Relaxed structures from a DFT study of one Au atom on free-standing monolayer 1T-TiS2 with two S vacancies, one in each face and as close as they can be

They can include metastable forms and reference structures, such as a clean host or a free molecule. Learned potentials proposed many of the starting structures, and made any amorphous part.

A slab (AuS30Ti16, net moment 1 μB), relaxed in r2SCAN+rVV10:
47
Lattice="13.645 0 0 -6.8225 11.8169 0 0 0 17" pbc="T T F"
S 4.301 2.487 7.016
S 11.067 2.484 7.042
S -0.861 5.425 7.025
S 2.59 5.401 7.009
S 9.331 5.39 7.014
S 7.684 8.346 7.047
S -2.557 8.361 7.026
S 0.846 8.367 7.021
S -0.851 11.366 7.007
S 0.798 2.398 7.105
S 7.681 2.459 7.067
S 5.966 5.426 7.072
S 4.257 8.424 7.105
S -4.348 11.31 7.103
S 2.6 11.294 7.099
Ti 2.696 1.554 8.372
Ti 0.886 4.503 8.414
Ti 11.023 4.539 8.447
Ti 2.491 7.307 8.432
Ti -0.861 7.387 8.408
Ti -2.477 10.338 8.419
Ti 0.745 10.327 8.433
Ti 6.017 1.479 8.489
Ti 9.373 1.473 8.474
Ti -0.956 1.859 8.549
Ti 7.671 4.43 8.509
Ti 4.292 4.473 8.499
Ti 9.44 7.279 8.453
Ti 5.964 7.389 8.481
Ti -5.687 10.067 8.554
Ti 3.965 10.175 8.648
S 11.198 0.465 9.765
S 2.551 3.424 9.848
S 5.999 9.471 9.766
S 4.242 0.502 9.852
S 7.666 0.487 9.883
S 5.963 3.445 9.89
S 9.373 3.448 9.883
S -2.532 6.417 9.902
S 0.83 6.399 9.871
S 4.252 6.401 9.885
S 7.671 6.397 9.886
S -0.866 9.335 9.876
Au 0.785 0.458 9.994
S -0.861 3.578 9.955
S -4.155 9.285 9.959
S 2.423 9.278 9.978

A slab (S30Ti16, net moment 2 μB), relaxed in r2SCAN+rVV10:
46
Lattice="13.645 0 0 -6.8225 11.8169 0 0 0 17" pbc="T T F"
S 4.372 2.562 7
S 10.991 2.596 7.019
S 9.335 5.428 7.045
S 7.711 8.278 7.022
S 7.684 2.511 7.091
S 2.576 5.434 7.058
S -0.852 5.461 7.072
S 5.988 5.454 7.091
S -2.555 8.409 7.074
S 0.844 8.404 7.059
S 4.248 8.447 7.122
S 2.584 11.33 7.121
S -0.865 11.388 7.059
S 0.787 2.338 7.247
S -4.443 11.389 7.253
Ti 2.842 1.682 8.354
Ti -0.865 7.419 8.433
Ti 6.073 1.53 8.536
Ti 9.319 1.505 8.509
Ti -1.109 1.959 8.497
Ti 0.885 4.518 8.489
Ti -2.64 4.602 8.5
Ti 4.329 4.555 8.531
Ti -4.192 7.287 8.503
Ti 2.485 7.336 8.469
Ti 5.93 7.374 8.511
Ti -5.719 9.933 8.503
Ti -2.503 10.385 8.492
Ti 0.741 10.359 8.465
Ti 7.678 4.471 8.57
Ti 3.972 10.208 8.646
S 11.26 0.502 9.746
S 6.028 9.555 9.752
S 7.68 0.504 9.941
S 4.23 0.561 9.879
S 2.567 3.443 9.879
S 5.97 3.486 9.942
S 9.369 3.48 9.928
S 0.826 6.436 9.911
S 7.665 6.43 9.93
S 4.239 6.457 9.941
S -0.87 9.379 9.911
S -0.895 3.612 9.978
S -2.52 6.462 9.957
S -4.176 9.295 9.982
S 2.441 9.328 10
